Relaxed point defects in SbAl2Te2Li (I-4m2)

Each is one defect in a periodic cell, named by the atoms that it adds and removes. Nearby atoms may have rearranged, and its site needn't be the most stable one. Unless it was free, the lattice is the bulk crystal's, which may come from another functional.

One interstitial Sb atom (Al18Li9Sb10Te18, charge -1), loosely relaxed in r2SCAN:
55
Lattice="12.9438 0 0 0 12.9438 0 6.4719 6.4719 9.604" pbc="T T T"
Sb 12.876 4.418 0.043
Sb 0.034 8.608 0.034
Al 8.287 6.311 1.431
Al 4.223 6.544 1.44
Al 8.545 2.122 1.472
Al 4.268 2.21 1.467
Al 12.903 2.203 1.488
Al 4.324 10.829 1.478
Al 8.661 10.788 1.522
Al 12.949 10.827 1.497
Al 12.739 6.487 1.768
Sb 10.295 7.435 2.434
Te 2.121 2.236 3.047
Te 6.406 2.184 3.046
Te 10.697 2.246 2.974
Te 2.194 6.59 3.015
Te 6.469 10.834 3.049
Te 2.177 10.887 3.048
Te 6.257 6.499 3.059
Te 10.821 11.063 3.084
Te 11.738 5.916 4.261
Li 6.49 4.363 4.718
Li 15.242 4.453 4.677
Li 6.526 8.669 4.713
Li 15.177 8.715 4.728
Li 10.828 8.744 4.781
Li 6.479 12.991 4.765
Li 15.142 13.041 4.759
Li 10.793 13.153 4.781
Li 10.871 3.685 5.241
Te 8.607 4.372 6.437
Te 12.99 8.689 6.422
Te 12.959 12.966 6.44
Te 4.358 8.646 6.46
Te 8.634 8.714 6.458
Te 17.268 12.945 6.477
Te 8.623 13.013 6.462
Te 4.386 17.231 6.482
Te 13.204 17.181 6.549
Al 8.634 6.544 7.98
Al 12.964 6.505 7.95
Al 17.275 6.479 7.995
Al 12.891 10.792 7.959
Al 17.241 10.8 8.038
Al 8.544 10.863 8.041
Al 8.568 15.197 8.015
Al 12.977 15.074 8.057
Al 17.295 15.09 8.079
Sb 6.486 6.508 9.544
Sb 10.803 6.515 9.512
Sb 15.099 6.457 9.532
Sb 15.012 10.705 9.488
Sb 10.74 10.84 9.521
Sb 10.772 15.165 9.502
Sb 15.095 15.08 9.587

One interstitial Sb atom (Al18Li9Sb10Te18, charge -3), loosely relaxed in r2SCAN:
55
Lattice="12.9438 0 0 0 12.9438 0 6.4719 6.4719 9.604" pbc="T T T"
Sb 8.496 8.687 -0.001
Sb 12.847 3.982 0.096
Sb 8.55 4.612 0.12
Sb 12.789 8.458 0.056
Al 4.063 10.605 1.392
Al 13.033 10.773 1.361
Al 4.195 1.998 1.497
Al 8.491 2.364 1.466
Al 12.905 6.217 1.543
Al 8.314 10.896 1.508
Al 4.353 6.319 1.573
Al 12.659 1.628 1.717
Al 8.733 7.778 2.508
Te 11.536 12.283 2.762
Te 6.055 10.736 2.937
Te 6.339 2.071 3.047
Te 10.497 2.592 3.149
Te 2.163 6.291 3.071
Te 2.068 10.544 3.062
Te 15.003 14.877 3.062
Te 6.422 6.451 3.208
Te 11.017 6.57 3.326
Sb 9.385 10.054 3.703
Li 11.874 9.102 4.019
Li 15.089 4.11 4.725
Li 6.751 8.777 4.737
Li 6.352 12.803 4.714
Li 6.463 4.23 4.767
Li 15.241 8.435 4.807
Li 15.041 12.757 4.773
Li 10.787 4.489 4.991
Li 10.568 13.354 5.023
Te 8.856 8.431 6.499
Te 4.439 8.573 6.45
Te 13.04 8.559 6.489
Te 8.42 12.698 6.534
Te 12.834 12.804 6.455
Te 17.174 12.814 6.532
Te 8.588 16.97 6.481
Te 12.975 17.114 6.514
Te 17.215 17.111 6.456
Al 8.734 6.284 7.891
Al 12.999 6.39 8.029
Al 17.269 6.384 7.964
Al 12.874 14.914 8.042
Al 8.527 10.517 8.108
Al 13.009 10.695 8.095
Al 8.454 14.845 8.071
Al 17.123 14.984 8.069
Al 17.115 10.647 8.161
Sb 6.599 6.354 9.295
Sb 10.662 14.88 9.529
Sb 10.778 19.251 9.522
Sb 15.13 6.576 9.591
Sb 10.76 10.647 9.581

One interstitial Sb atom (Al18Li9Sb10Te18, charge +2, atomic moments summing to 0.5 μB), relaxed in r2SCAN:
55
Lattice="12.9438 0 0 0 12.9438 0 6.4719 6.4719 9.604" pbc="T T T"
Sb 4.34 4.302 0.04
Sb 12.918 4.278 0.031
Sb 4.333 12.941 0.045
Sb 12.897 12.929 0.031
Al 8.603 10.87 1.293
Al 8.625 6.429 1.4
Al 4.253 6.494 1.525
Al 12.975 6.469 1.526
Al 4.221 10.741 1.492
Al 12.965 10.738 1.502
Al 12.917 2.136 1.594
Al 4.282 2.155 1.597
Al 8.601 2.162 1.577
Te 6.468 10.89 3.014
Te 10.71 10.896 3.026
Te 2.122 2.18 3.131
Te 6.449 2.181 3.127
Te 10.742 2.17 3.124
Te 6.47 6.441 3.088
Te 10.758 6.435 3.083
Te 2.14 6.509 3.113
Te 2.12 10.799 3.102
Sb 8.548 8.702 3.311
Li 15.14 4.354 4.779
Li 15.129 8.669 4.77
Li 15.137 12.974 4.782
Li 6.551 4.304 4.868
Li 10.785 4.299 4.855
Li 10.934 8.693 4.934
Li 6.54 13.018 4.856
Li 10.78 13.018 4.869
Li 6.425 8.724 5.106
Te 12.969 12.878 6.446
Te 12.97 17.252 6.441
Te 13.015 8.61 6.496
Te 17.206 8.607 6.516
Te 8.646 12.881 6.526
Te 17.284 12.872 6.452
Te 8.661 17.216 6.537
Te 17.286 17.245 6.451
Te 8.727 8.55 6.672
Al 12.913 15.073 7.93
Al 17.307 15.064 7.94
Al 12.9 6.446 8.008
Al 17.272 6.436 8.018
Al 12.926 10.766 8.036
Al 17.268 10.767 8.05
Al 8.629 15.052 8.048
Al 8.636 10.793 8.139
Al 8.627 6.352 8.17
Sb 15.103 15.086 9.432
Sb 15.081 6.572 9.5
Sb 15.091 10.729 9.558
Sb 6.455 15.067 9.568
Sb 10.806 15.076 9.553

One interstitial Sb atom (Al18Li9Sb10Te18, charge -2, atomic moments summing to 0.4 μB), loosely relaxed in r2SCAN:
55
Lattice="12.9438 0 0 0 12.9438 0 6.4719 6.4719 9.604" pbc="T T T"
Sb 8.613 4.657 0.169
Al 4.173 10.657 1.255
Al 8.265 10.92 1.282
Al 8.578 2.344 1.423
Al 4.281 2.092 1.49
Al 12.889 2.085 1.511
Al 13.049 10.645 1.472
Al 4.272 6.367 1.584
Al 12.881 6.365 1.556
Al 8.689 7.755 2.463
Te 6.098 10.84 2.907
Te 6.437 2.154 3.041
Te 2.266 10.721 2.966
Te 10.703 14.973 3.033
Te 2.115 2.083 3.053
Te 2.085 6.406 3.056
Te 6.384 6.551 3.147
Te 10.828 6.35 3.18
Sb 9.087 10.297 3.635
Te 11.831 10.651 3.737
Li 15.1 4.274 4.739
Li 6.501 4.363 4.721
Li 15.162 8.586 4.719
Li 6.563 8.777 4.737
Li 6.457 12.905 4.711
Li 15.123 12.864 4.745
Li 10.767 4.173 4.8
Li 10.799 12.936 4.838
Li 10.973 8.363 4.97
Te 17.263 17.21 6.43
Te 8.655 8.424 6.529
Te 4.363 8.614 6.456
Te 8.572 12.791 6.464
Te 12.976 12.862 6.493
Te 17.249 12.878 6.488
Te 8.59 17.111 6.484
Te 12.939 17.149 6.461
Te 13.073 8.562 6.55
Al 12.952 6.393 7.988
Al 17.238 6.435 7.961
Al 8.607 10.634 8.032
Al 8.526 14.921 7.999
Al 12.893 14.975 8.01
Al 17.16 15.059 8.009
Al 8.557 6.318 8.059
Al 13.065 10.735 8.131
Al 17.092 10.718 8.104
Sb 10.76 6.415 9.493
Sb 15.083 6.619 9.51
Sb 10.783 10.721 9.55
Sb 10.697 14.9 9.489
Sb 14.999 15.131 9.546
Sb 19.356 10.706 9.554
Sb 19.317 14.969 9.561
Sb 19.338 19.302 9.599

One interstitial Al atom (Al19Li9Sb9Te18, charge +3), relaxed in r2SCAN:
55
Lattice="12.9438 0 0 0 12.9438 0 6.4719 6.4719 9.604" pbc="T T T"
Sb 4.308 0.013 0.011
Sb 4.311 4.294 0.007
Sb 8.597 8.611 0.001
Sb 4.303 8.627 0.078
Al 8.431 6.339 1.492
Al 13.085 6.344 1.478
Al 8.427 10.887 1.503
Al 13.089 10.887 1.489
Al 8.586 2.149 1.594
Al 4.294 2.158 1.574
Al 12.947 2.151 1.592
Al 4.286 6.424 1.571
Al 10.775 8.649 1.585
Al 4.285 10.834 1.574
Te 10.758 6.458 2.998
Te 10.758 10.828 3.022
Te 2.14 2.189 3.122
Te 6.439 2.189 3.123
Te 10.765 2.19 3.119
Te 2.138 6.501 3.135
Te 6.416 6.499 3.146
Te 2.142 10.819 3.146
Te 6.412 10.816 3.157
Li 6.498 4.322 4.796
Li 15.16 4.329 4.793
Li 6.489 8.665 4.829
Li 15.128 8.667 4.819
Li 6.5 13.024 4.795
Li 15.158 13.022 4.796
Li 10.812 8.649 4.911
Li 10.842 4.238 4.953
Li 10.838 13.14 4.972
Te 8.635 8.595 6.471
Te 12.969 8.594 6.471
Te 17.266 8.578 6.472
Te 8.615 12.903 6.51
Te 13.025 12.91 6.521
Te 17.291 12.883 6.489
Te 8.622 17.243 6.507
Te 13.024 17.236 6.52
Te 17.289 17.233 6.497
Al 17.251 15.062 7.948
Al 17.254 6.45 8.038
Al 8.662 10.726 8.044
Al 12.914 10.725 8.046
Al 17.257 10.725 8.025
Al 8.778 15.079 7.956
Al 12.796 15.079 7.971
Al 8.655 6.476 8.052
Al 12.916 6.476 8.054
Sb 6.48 10.704 9.548
Sb 6.476 6.522 9.565
Sb 15.088 6.517 9.571
Sb 15.088 10.704 9.555
Sb 6.49 15.086 9.589

Te in place of one Li atom (Al18Li8Sb9Te19, charge +1), loosely relaxed in r2SCAN:
54
Lattice="12.9438 0 0 0 12.9438 0 6.4719 6.4719 9.604" pbc="T T T"
Sb 4.282 0.053 0.018
Sb 4.325 4.318 0.029
Sb 12.923 4.275 0.03
Sb 12.903 8.599 0.016
Sb 12.873 12.907 0.059
Al 4.046 10.787 1.444
Al 8.74 6.426 1.466
Al 4.175 6.506 1.527
Al 8.634 10.779 1.483
Al 8.603 2.149 1.567
Al 12.901 2.132 1.594
Al 4.247 2.189 1.612
Al 12.931 6.446 1.559
Al 12.85 10.754 1.582
Te 6.298 11.173 2.766
Te 6.5 6.386 3.011
Te 10.733 2.174 3.138
Te 6.43 2.311 3.127
Te 10.786 6.47 3.121
Te 10.7 10.805 3.13
Te 14.988 10.788 3.139
Te 15.044 2.185 3.154
Te 15.057 6.51 3.15
Te 7.298 8.863 4.166
Li 10.815 4.332 4.816
Li 15.118 4.349 4.829
Li 10.897 8.646 4.764
Li 10.796 12.973 4.808
Li 15.116 12.97 4.815
Li 15.236 8.666 4.875
Li 6.448 13.087 4.855
Li 6.482 4.382 4.982
Te 4.436 8.549 6.531
Te 13.029 8.601 6.502
Te 8.616 12.85 6.48
Te 12.937 12.908 6.493
Te 17.245 12.885 6.508
Te 8.666 17.192 6.532
Te 12.947 17.241 6.509
Te 17.235 17.224 6.533
Te 8.933 8.487 6.7
Al 17.274 10.701 8.03
Al 12.948 10.761 8.045
Al 8.563 15.014 8.037
Al 12.925 15.074 8.024
Al 17.241 15.052 8.043
Al 12.931 6.455 8.06
Al 17.225 6.465 8.066
Al 8.61 10.765 8.112
Al 8.558 6.334 8.158
Sb 15.086 6.485 9.596
Sb 15.113 10.732 9.572
Sb 10.74 15.087 9.557
Sb 15.072 15.074 9.584

Te in place of one Li atom (Al18Li8Sb9Te19, charge -1), loosely relaxed in r2SCAN:
54
Lattice="12.9438 0 0 0 12.9438 0 6.4719 6.4719 9.604" pbc="T T T"
Sb 8.584 8.642 0.002
Sb 12.799 12.835 0.048
Sb 4.352 12.826 0.099
Al 4.222 2.206 1.427
Al 12.9 2.145 1.462
Al 8.551 2.188 1.507
Al 4.311 6.428 1.5
Al 12.901 6.394 1.481
Al 8.529 6.473 1.553
Al 4.292 10.69 1.645
Al 12.852 10.719 1.599
Al 8.584 10.804 1.572
Te 2.09 2.166 3.03
Te 10.735 2.197 3.031
Te 6.364 2.321 3.023
Te 2.108 6.454 3.034
Te 10.738 6.477 3.05
Te 6.387 6.669 3.097
Te 10.739 10.799 3.134
Te 15.031 10.784 3.127
Te 6.429 10.95 3.143
Li 15.083 4.328 4.749
Li 6.418 4.49 4.746
Li 10.767 4.354 4.776
Li 10.687 8.64 4.804
Li 15.241 8.594 4.755
Li 10.797 13.021 4.761
Li 15.112 12.989 4.771
Li 6.453 13.174 4.781
Te 7.93 9.478 5.396
Te 13.077 8.615 6.42
Te 8.623 13.072 6.423
Te 8.571 17.106 6.449
Te 4.38 8.526 6.48
Te 17.244 12.898 6.478
Te 12.941 12.957 6.467
Te 12.92 17.248 6.464
Te 17.216 17.199 6.472
Te 9.466 8.073 7.309
Al 8.502 10.743 7.703
Al 17.167 6.428 8.016
Al 12.912 6.47 8.014
Al 17.19 10.691 7.998
Al 12.893 10.766 7.996
Al 12.903 15.108 8.042
Al 17.21 15.056 8.04
Al 8.587 15.06 8.064
Al 8.528 5.968 8.306
Sb 10.657 10.833 9.444
Sb 6.46 10.736 9.464
Sb 15.033 10.806 9.562
Sb 10.746 15.089 9.6
Sb 19.363 15.065 9.601
Sb 15.044 19.412 9.601

Te in place of one Li atom (Al18Li8Sb9Te19, charge -3), loosely relaxed in r2SCAN:
54
Lattice="12.9438 0 0 0 12.9438 0 6.4719 6.4719 9.604" pbc="T T T"
Sb 8.559 4.235 0.007
Sb 4.268 8.722 0.216
Sb 4.239 12.653 0.203
Al 9.102 10.751 1.303
Al 4.266 2.031 1.51
Al 8.542 2.031 1.546
Al 12.9 2.056 1.469
Al 4.276 6.398 1.51
Al 12.871 6.418 1.523
Al 13.103 10.756 1.461
Al 8.533 6.395 1.565
Al 4.367 10.742 2.206
Te 7.156 11.747 2.506
Te 11.017 10.714 3.034
Te 2.078 2.099 3.077
Te 10.748 2.065 3.053
Te 6.373 2.354 3.117
Te 10.712 6.419 3.102
Te 15.019 6.382 3.086
Te 6.395 6.513 3.085
Te 14.858 10.692 3.337
Te 5.886 10.152 4.361
Li 10.806 4.225 4.785
Li 15.08 4.249 4.81
Li 6.552 4.451 4.849
Li 10.614 8.627 4.821
Li 10.81 12.863 4.775
Li 15.023 12.943 4.839
Li 14.885 8.497 4.856
Li 6.458 12.993 4.889
Te 8.315 8.656 6.325
Te 17.097 8.612 6.458
Te 8.652 12.889 6.5
Te 17.198 12.948 6.502
Te 8.693 17.171 6.517
Te 12.925 17.156 6.539
Te 17.27 17.202 6.479
Te 12.746 8.531 6.555
Te 12.897 12.917 6.609
Al 8.913 6.566 7.903
Al 8.543 10.684 7.937
Al 17.41 6.477 7.977
Al 17.167 10.755 8.022
Al 12.788 6.357 8.146
Al 12.863 10.702 8.065
Al 8.736 15.051 8.076
Al 17.258 15.055 8.053
Al 12.829 15.079 8.179
Sb 15.192 6.47 9.399
Sb 6.637 6.416 9.474
Sb 10.671 10.682 9.568
Sb 19.346 10.729 9.559
Sb 6.502 15.039 9.56
Sb 15.103 15.008 9.585

Te in place of one Li atom (Al18Li8Sb9Te19, charge -2, atomic moments summing to 0.3 μB), relaxed in r2SCAN:
54
Lattice="12.9438 0 0 0 12.9438 0 6.4719 6.4719 9.604" pbc="T T T"
Sb 4.257 12.742 0.134
Sb 4.311 8.665 0.152
Al 9.056 10.732 1.326
Al 4.28 2.065 1.537
Al 8.571 2.089 1.549
Al 12.894 2.093 1.514
Al 4.313 6.393 1.54
Al 12.892 6.422 1.544
Al 12.994 10.753 1.503
Al 8.552 6.389 1.573
Al 4.34 10.684 1.996
Te 6.995 11.696 2.391
Te 2.091 2.133 3.092
Te 10.742 2.11 3.093
Te 6.407 2.3 3.129
Te 2.108 6.426 3.093
Te 10.728 6.427 3.11
Te 6.43 6.499 3.105
Te 10.932 10.722 3.108
Te 14.91 10.756 3.211
Te 5.724 10.038 4.255
Li 10.814 4.271 4.818
Li 15.102 4.29 4.809
Li 6.557 4.427 4.834
Li 14.912 8.582 4.813
Li 6.471 12.893 4.85
Li 10.795 12.91 4.802
Li 15.053 12.949 4.826
Li 10.617 8.591 4.853
Te 8.345 8.602 6.393
Te 12.784 8.519 6.549
Te 17.072 8.594 6.493
Te 8.642 12.892 6.524
Te 17.233 12.931 6.488
Te 8.678 17.204 6.539
Te 12.955 17.172 6.543
Te 17.29 17.194 6.472
Te 12.917 12.9 6.57
Al 8.757 6.529 7.997
Al 17.378 6.454 7.967
Al 8.562 10.674 7.974
Al 17.191 10.753 8.025
Al 17.281 15.038 8.033
Al 12.873 6.369 8.149
Al 12.871 10.699 8.065
Al 8.702 15.066 8.089
Al 12.898 15.061 8.142
Sb 15.219 6.48 9.458
Sb 6.548 19.368 9.542
Sb 10.693 10.699 9.587
Sb 15.049 10.725 9.594
Sb 19.36 10.739 9.576
Sb 6.49 15.048 9.585
Sb 15.142 14.991 9.58

Sb in place of one Li atom (Al18Li8Sb10Te18, charge -2), loosely relaxed in r2SCAN:
54
Lattice="12.9438 0 0 0 12.9438 0 6.4719 6.4719 9.604" pbc="T T T"
Sb 8.665 4.247 0.026
Sb 8.602 8.653 0.158
Sb 8.633 12.762 0.23
Al 3.842 10.734 1.278
Al 12.964 2.092 1.539
Al 12.912 6.412 1.533
Al 12.925 10.721 1.536
Al 4.331 2.079 1.559
Al 8.612 2.102 1.595
Al 4.286 6.368 1.564
Al 8.547 6.418 1.581
Al 8.546 10.623 2.069
Te 5.866 11.741 2.318
Te 2.16 2.11 3.123
Te 10.814 2.144 3.122
Te 2.108 6.41 3.112
Te 10.759 6.442 3.105
Te 6.379 6.558 3.103
Te 14.974 10.7 3.135
Te 6.467 2.346 3.165
Te 10.97 10.75 3.197
Sb 7.163 10.142 4.25
Li 10.837 4.313 4.826
Li 15.118 4.276 4.849
Li 6.427 4.492 4.845
Li 11.02 8.59 4.833
Li 15.285 8.56 4.845
Li 6.511 12.878 4.799
Li 10.887 12.93 4.828
Li 15.164 12.891 4.81
Te 8.737 8.618 6.375
Te 8.66 12.914 6.447
Te 4.507 8.506 6.513
Te 17.29 12.888 6.542
Te 8.622 17.185 6.454
Te 13.116 8.498 6.584
Te 13.006 12.887 6.575
Te 12.955 17.181 6.574
Te 17.235 17.214 6.577
Al 8.505 6.492 7.883
Al 8.658 10.735 7.973
Al 17.279 10.675 8.027
Al 8.608 15.014 7.999
Al 12.982 10.696 8.088
Al 17.177 15.049 8.118
Al 12.977 6.361 8.21
Al 17.164 6.458 8.153
Al 12.961 15.052 8.157
Sb 10.605 6.51 9.435
Sb 6.509 10.722 9.576
Sb 10.781 10.712 9.585
Sb 6.456 15.04 9.578
Sb 10.707 14.975 9.573
Sb 6.461 19.35 9.588

Sb in place of one Li atom (Al18Li8Sb10Te18, charge -4), relaxed in r2SCAN:
54
Lattice="12.9438 0 0 0 12.9438 0 6.4719 6.4719 9.604" pbc="T T T"
Sb 8.589 4.226 0.029
Sb 12.909 12.894 0.062
Sb 8.563 8.691 0.186
Sb 8.609 12.71 0.316
Al 4.281 6.241 1.402
Al 12.947 6.298 1.435
Al 4.017 10.703 1.424
Al 4.273 2.238 1.474
Al 12.93 2.199 1.536
Al 8.57 2.095 1.643
Al 8.51 6.415 1.552
Al 12.939 10.715 1.573
Al 8.523 10.567 2.246
Te 5.967 11.643 2.714
Te 2.133 6.363 3.029
Te 10.779 6.411 2.988
Te 6.322 6.658 3.025
Te 2.143 2.121 3.087
Te 10.765 2.179 3.119
Te 6.436 2.455 3.146
Te 15.013 10.665 3.166
Te 11.017 10.742 3.281
Sb 7.356 9.898 4.628
Li 11.221 8.474 4.74
Li 15.087 4.272 4.822
Li 10.764 4.365 4.839
Li 6.403 4.611 4.84
Li 15.356 8.484 4.832
Li 15.172 12.905 4.796
Li 10.959 13.008 4.779
Li 6.375 13.241 4.871
Te 8.678 13.315 6.177
Te 9.134 8.222 6.428
Te 8.556 17.257 6.497
Te 4.541 8.475 6.571
Te 13.218 8.482 6.613
Te 13.001 12.868 6.562
Te 17.24 12.883 6.615
Te 12.93 17.192 6.575
Te 17.195 17.227 6.61
Al 8.34 10.778 7.157
Al 8.591 15.111 7.979
Al 8.557 6.402 8.069
Al 17.26 10.637 8.109
Al 12.863 10.681 8.114
Al 12.948 15.043 8.143
Al 12.985 6.34 8.245
Al 17.133 6.444 8.228
Al 17.162 15.069 8.165
Sb 10.472 10.687 9.299
Sb 6.626 10.67 9.415
Sb 10.697 14.987 9.571
Sb 19.407 15.031 9.597
Sb 10.683 19.404 9.592

Sb in place of one Li atom (Al18Li8Sb10Te18, charge +1, atomic moments summing to 0.5 μB), relaxed in r2SCAN:
54
Lattice="12.9438 0 0 0 12.9438 0 6.4719 6.4719 9.604" pbc="T T T"
Sb 4.364 4.31 0.047
Sb 8.598 4.348 0.04
Sb 12.94 4.263 0.01
Sb 12.923 12.88 0.029
Al 4.149 10.734 1.406
Al 8.596 10.794 1.452
Al 4.307 2.134 1.556
Al 12.921 2.114 1.571
Al 8.616 2.169 1.553
Al 12.92 6.435 1.556
Al 4.319 6.473 1.579
Al 8.602 6.522 1.585
Al 12.84 10.71 1.553
Te 6.315 11.098 2.828
Te 10.759 2.137 3.11
Te 2.14 2.154 3.095
Te 6.46 2.267 3.107
Te 2.134 6.46 3.095
Te 10.766 6.457 3.115
Te 2.076 10.811 3.054
Te 10.668 10.76 3.1
Te 6.444 6.67 3.154
Li 15.149 8.66 4.658
Li 10.812 4.307 4.793
Li 15.132 4.319 4.778
Li 6.526 4.457 4.772
Li 10.93 8.62 4.759
Li 10.795 12.929 4.787
Li 6.484 13.047 4.794
Li 15.104 12.955 4.778
Sb 6.708 9.402 5.272
Te 4.352 17.209 6.45
Te 13.071 8.613 6.478
Te 8.626 12.803 6.467
Te 12.946 12.893 6.462
Te 17.258 12.921 6.465
Te 8.643 17.12 6.477
Te 12.971 17.212 6.454
Te 17.187 8.625 6.557
Te 8.986 8.434 6.78
Al 12.963 6.427 7.989
Al 12.953 10.771 8.043
Al 8.591 14.966 8.015
Al 12.918 15.061 8.002
Al 17.24 15.071 8.025
Al 8.631 6.211 8.149
Al 17.284 6.35 8.057
Al 8.669 10.75 8.137
Al 17.237 10.864 8.114
Sb 10.748 15.022 9.54
Sb 10.822 6.451 9.572
Sb 15.104 6.504 9.554
Sb 19.383 15.038 9.582
Sb 15.069 15.089 9.557

Sb in place of one Li atom (Al18Li8Sb10Te18, charge -1, atomic moments summing to 0.4 μB), loosely relaxed in r2SCAN:
54
Lattice="12.9438 0 0 0 12.9438 0 6.4719 6.4719 9.604" pbc="T T T"
Sb 8.653 4.244 0.045
Sb 4.321 4.277 0.003
Sb 8.606 8.618 0.098
Sb 8.645 12.776 0.203
Al 3.835 10.741 1.308
Al 12.932 6.412 1.545
Al 12.92 10.724 1.533
Al 4.296 2.128 1.571
Al 8.605 2.095 1.607
Al 12.95 2.092 1.555
Al 4.279 6.439 1.559
Al 8.592 6.425 1.576
Al 8.587 10.59 1.941
Te 5.94 11.647 2.35
Te 2.141 2.124 3.134
Te 10.799 2.14 3.132
Te 2.126 6.433 3.125
Te 10.779 6.447 3.113
Te 6.413 6.71 3.11
Te 6.437 2.367 3.161
Te 10.94 10.747 3.178
Te 14.96 10.709 3.151
Sb 7.244 9.962 4.233
Li 10.844 4.311 4.822
Li 15.12 4.289 4.846
Li 6.431 4.556 4.836
Li 11.033 8.59 4.827
Li 6.398 12.929 4.783
Li 10.888 12.93 4.817
Li 15.141 12.909 4.812
Li 15.269 8.571 4.867
Te 8.625 12.828 6.399
Te 8.623 17.162 6.439
Te 4.494 8.532 6.533
Te 8.811 8.533 6.456
Te 13.112 8.511 6.597
Te 12.984 12.887 6.567
Te 17.249 12.888 6.552
Te 12.958 17.196 6.565
Te 17.246 17.225 6.558
Al 8.529 6.412 7.95
Al 8.659 10.701 8.012
Al 8.56 14.973 7.951
Al 17.18 6.456 8.136
Al 12.982 10.707 8.092
Al 17.27 10.689 8.058
Al 12.942 15.058 8.125
Al 17.199 15.064 8.096
Al 12.98 6.366 8.198
Sb 10.642 6.514 9.487
Sb 10.675 15.003 9.525
Sb 6.505 10.719 9.594
Sb 19.398 15.032 9.58
Sb 19.398 19.352 9.6

Li in place of one Te atom (Al18Li10Sb9Te17, charge +1), relaxed in r2SCAN:
54
Lattice="12.9438 0 0 0 12.9438 0 6.4719 6.4719 9.604" pbc="T T T"
Sb 4.262 4.396 0.031
Sb 4.285 8.539 -0.001
Sb 12.886 8.594 0.035
Sb 8.551 12.943 0.004
Sb 12.883 12.932 0.01
Sb 12.885 4.317 0.055
Sb 8.553 4.365 0.076
Sb 8.534 8.577 0.051
Al 4.254 2.207 1.504
Al 4.262 10.718 1.489
Al 8.505 10.788 1.549
Al 8.512 2.145 1.566
Al 12.861 2.13 1.571
Al 12.856 6.467 1.635
Al 12.871 10.784 1.55
Al 4.2 6.483 1.672
Al 8.587 6.483 1.68
Te 10.694 2.197 3.128
Te 2.106 10.828 3.118
Te 10.695 10.751 3.09
Te 15.038 2.142 3.153
Te 6.338 2.153 3.154
Te 6.385 6.502 3.191
Te 10.731 6.498 3.223
Te 14.986 6.506 3.209
Te 6.339 10.84 3.152
Li 3.914 12.942 3.602
Li 10.56 12.937 4.644
Li 6.437 4.343 4.853
Li 10.796 4.323 4.876
Li 15.042 4.331 4.868
Li 6.443 8.677 4.857
Li 10.799 8.684 4.882
Li 15.042 8.695 4.872
Li 6.512 12.985 4.964
Li 14.482 13.007 5.478
Te 8.6 8.606 6.529
Te 17.216 8.61 6.536
Te 17.077 12.915 6.525
Te 8.595 17.213 6.523
Te 17.215 17.227 6.537
Te 12.91 8.785 6.589
Te 8.666 12.904 6.565
Te 12.909 17.089 6.565
Al 12.892 6.454 8.024
Al 12.906 14.731 8.011
Al 8.565 6.44 8.055
Al 17.195 6.452 8.075
Al 8.573 10.74 8.108
Al 17.182 10.729 8.124
Al 12.902 11.098 8.071
Al 8.58 15.086 8.099
Al 17.177 15.112 8.119
Sb 10.729 19.408 9.601

Li in place of one Te atom (Al18Li10Sb9Te17, charge +3), relaxed in r2SCAN:
54
Lattice="12.9438 0 0 0 12.9438 0 6.4719 6.4719 9.604" pbc="T T T"
Sb 12.851 4.31 0.001
Sb 4.175 4.353 0.034
Sb 4.163 8.572 0.043
Sb 12.88 12.939 0.034
Sb 8.595 4.314 0.079
Sb 8.598 8.629 0.084
Sb 4.235 12.934 0.06
Sb 8.6 12.943 0.085
Al 12.824 6.463 1.549
Al 12.859 10.779 1.541
Al 4.223 2.207 1.568
Al 12.852 2.152 1.559
Al 8.484 6.473 1.645
Al 4.22 10.728 1.573
Al 8.569 2.137 1.66
Al 4.24 6.465 1.667
Al 8.572 10.812 1.656
Te 10.677 6.479 3.11
Te 14.968 6.486 3.113
Te 6.341 2.168 3.187
Te 10.742 2.245 3.182
Te 15.016 2.173 3.167
Te 6.36 6.513 3.197
Te 10.752 10.718 3.159
Te 6.345 10.84 3.185
Te 15.009 10.818 3.159
Li 4.204 12.948 3.479
Li 10.407 12.95 4.519
Li 15.124 4.378 4.82
Li 10.734 8.581 4.841
Li 15.124 8.629 4.805
Li 6.435 4.359 4.869
Li 10.729 4.409 4.857
Li 6.441 8.682 4.878
Li 14.736 12.989 4.901
Li 6.526 12.999 5.039
Te 12.924 8.517 6.503
Te 8.605 8.568 6.514
Te 17.211 8.58 6.512
Te 17.019 12.923 6.492
Te 8.597 17.241 6.516
Te 12.92 17.299 6.511
Te 17.212 17.266 6.52
Te 8.712 12.902 6.58
Al 8.516 10.701 8.046
Al 17.178 10.713 8.04
Al 8.514 15.113 8.041
Al 17.177 15.136 8.039
Al 8.553 6.439 8.082
Al 17.206 6.458 8.091
Al 12.909 6.448 8.157
Al 12.868 10.191 8.443
Al 12.862 15.656 8.463
Sb 19.323 15.08 9.6

Li in place of one Te atom (Al18Li10Sb9Te17, charge -1), loosely relaxed in r2SCAN:
54
Lattice="12.9438 0 0 0 12.9438 0 6.4719 6.4719 9.604" pbc="T T T"
Sb 12.874 4.322 0.032
Sb 8.454 8.663 0.025
Sb 12.877 8.656 0.062
Sb 4.254 12.918 0.057
Sb 8.547 12.926 0.092
Sb 12.889 12.94 0.072
Al 4.277 2.26 1.456
Al 4.253 6.454 1.473
Al 8.533 6.46 1.497
Al 4.214 10.687 1.544
Al 8.56 2.191 1.581
Al 12.869 2.17 1.61
Al 12.858 6.482 1.589
Al 8.564 10.77 1.65
Al 12.849 10.804 1.666
Te 2.138 2.237 3.114
Te 6.351 2.18 3.148
Te 2.11 6.5 3.069
Te 6.377 6.481 3.093
Te 10.666 6.478 3.086
Te 6.331 10.826 3.19
Te 15.022 10.818 3.227
Te 10.737 15.084 3.204
Te 10.72 10.845 3.262
Li 3.683 12.99 3.722
Li 6.421 4.375 4.838
Li 10.786 4.384 4.84
Li 6.421 8.619 4.831
Li 10.769 8.591 4.838
Li 15.054 4.421 4.863
Li 15.038 8.597 4.876
Li 6.497 12.995 4.928
Li 11.082 12.933 5.167
Li 14.28 12.885 6.048
Te 12.881 8.429 6.501
Te 8.571 8.596 6.535
Te 8.58 17.245 6.533
Te 12.905 17.243 6.516
Te 17.214 8.596 6.556
Te 8.67 12.939 6.553
Te 17.065 12.958 6.567
Te 17.216 17.267 6.566
Al 12.899 10.964 7.496
Al 12.925 14.794 7.715
Al 12.888 6.37 8.074
Al 8.574 6.451 8.1
Al 17.178 6.464 8.144
Al 17.141 10.742 8.135
Al 8.591 10.759 8.104
Al 8.595 15.114 8.128
Al 17.135 15.156 8.174
Sb 10.865 10.817 9.443
Sb 14.897 10.776 9.536
Sb 10.833 15.078 9.529
